Relaxed structures from a DFT study of the aqueous equilibrium [SnCl3(H2O)3]⁺ + Cl⁻ ⇌ [SnCl4(H2O)2] + H2O

They can include metastable forms and fragments. Learned potentials proposed many of the starting structures.

A dissolved species (4 Cl, 4 H, 2 O and 1 Sn atoms, singlet), relaxed in B3LYP-D4 in a continuum of water:
11
pbc="F F F"
Sn -0.251 0.19 0.777
Cl -1.113 2.309 1.536
Cl -0.571 -1.112 2.774
Cl -2.312 -0.491 -0.285
Cl 2.055 0.741 1.201
O 0.213 1.001 -1.291
O 0.644 -1.672 -0.173
H 0.799 1.778 -1.348
H 1.066 -1.524 -1.04
H -0.563 1.201 -1.848
H 0.033 -2.42 -0.303

A dissolved species (4 Cl, 2 H, 1 O and 1 Sn atoms, singlet), relaxed in B3LYP-D4 in a continuum of water:
8
pbc="F F F"
Sn 0.019 0.659 0.421
Cl -0.008 2.607 1.825
Cl -1.382 -0.665 1.773
Cl -0.917 1.69 -1.477
Cl 2.343 0.3 0.521
O 0.123 -1.164 -1.002
H -0.712 -1.452 -1.415
H 0.534 -1.973 -0.645

A dissolved species (4 Cl, 4 H, 2 O and 1 Sn atoms, singlet), relaxed in B3LYP-D4 in a continuum of water:
11
pbc="F F F"
Sn 0.747 -0.226 -0.339
Cl 1.128 2.147 -0.146
Cl 1.178 -0.355 -2.704
Cl -0.241 -2.417 -0.154
Cl 2.916 -0.877 0.468
O -1.398 0.431 -0.727
O 0.049 -0.03 1.812
H -0.69 -0.612 2.068
H -1.51 1.279 -1.193
H -0.203 0.867 2.099
H -1.976 -0.208 -1.184

A dissolved species (4 Cl, 4 H, 2 O and 1 Sn atoms, singlet), relaxed in B3LYP-D4 in a continuum of water:
11
pbc="F F F"
Sn 0.62 -0.656 0.11
Cl 1.605 -2.059 -1.576
Cl -1.298 -2.059 0.519
Cl 2.058 1.244 -0.286
Cl 1.843 -1.422 2.036
O -0.689 0.223 -1.534
O -0.506 0.822 1.409
H -1.476 0.708 -1.222
H -0.472 1.755 1.127
H -0.238 0.824 -2.155
H -1.447 0.621 1.572

A dissolved species (4 Cl, 4 H, 2 O and 1 Sn atoms, singlet), relaxed in B3LYP-D4 in a continuum of water:
11
pbc="F F F"
Sn 0.725 -0.246 -0.346
Cl 1.058 2.139 -0.171
Cl 1.214 -0.346 -2.703
Cl -0.223 -2.457 -0.234
Cl 2.879 -0.849 0.536
O -1.432 0.358 -0.73
O -0.02 -0.112 1.797
H -0.988 -0.032 1.888
H -1.575 1.217 -1.166
H 0.354 0.614 2.33
H -1.992 -0.287 -1.201

A dissolved species with 12 outer waters (4 Cl, 28 H, 14 O and 1 Sn atoms, singlet), relaxed in B3LYP-D4 in a continuum of water:
47
pbc="F F F"
Sn -0.038 2.156 -2.67
Cl -0.292 4.093 -1.211
Cl -0.978 3.325 -4.594
Cl 0.047 0.023 -3.844
Cl 2.288 2.702 -3.177
O -2.028 1.583 -2.055
O 0.695 1.041 -0.946
H 0.199 0.176 -0.722
H -2.425 1.984 -1.205
H 0.812 1.542 -0.073
H -2.268 0.607 -2.042
O 1.604 -2.823 -1.018
H 1.939 -3.195 -0.174
H 2.206 -2.07 -1.21
O -4.239 -0.978 0.432
H -4.771 -1.773 0.591
H -3.477 -1.047 1.057
O 2.604 0.714 2.917
H 3.031 0.007 2.361
H 2.08 0.236 3.579
O -2.753 -0.947 -1.82
H -3.125 -1.436 -2.569
H -3.405 -1.014 -1.072
O 0.989 2.183 1.38
H 1.312 3.097 1.373
H 1.615 1.663 1.96
O -3.158 2.495 0.086
H -3.172 3.465 0.073
H -2.598 2.252 0.877
O -0.453 -1.2 -0.382
H -1.205 -1.29 -1.012
H 0.231 -1.883 -0.622
O -1.646 1.752 2.174
H -1.716 0.769 2.163
H -0.712 1.939 1.929
O 3.812 -1.12 1.335
H 3.41 -2.009 1.431
H 3.615 -0.858 0.408
O 3.074 -0.454 -1.264
H 2.337 0.193 -1.253
H 3.67 -0.173 -1.975
O 2.604 -3.667 1.474
H 3.2 -4.432 1.504
H 1.954 -3.826 2.177
O -1.9 -0.991 1.895
H -1.69 -1.634 2.589
H -1.278 -1.174 1.145
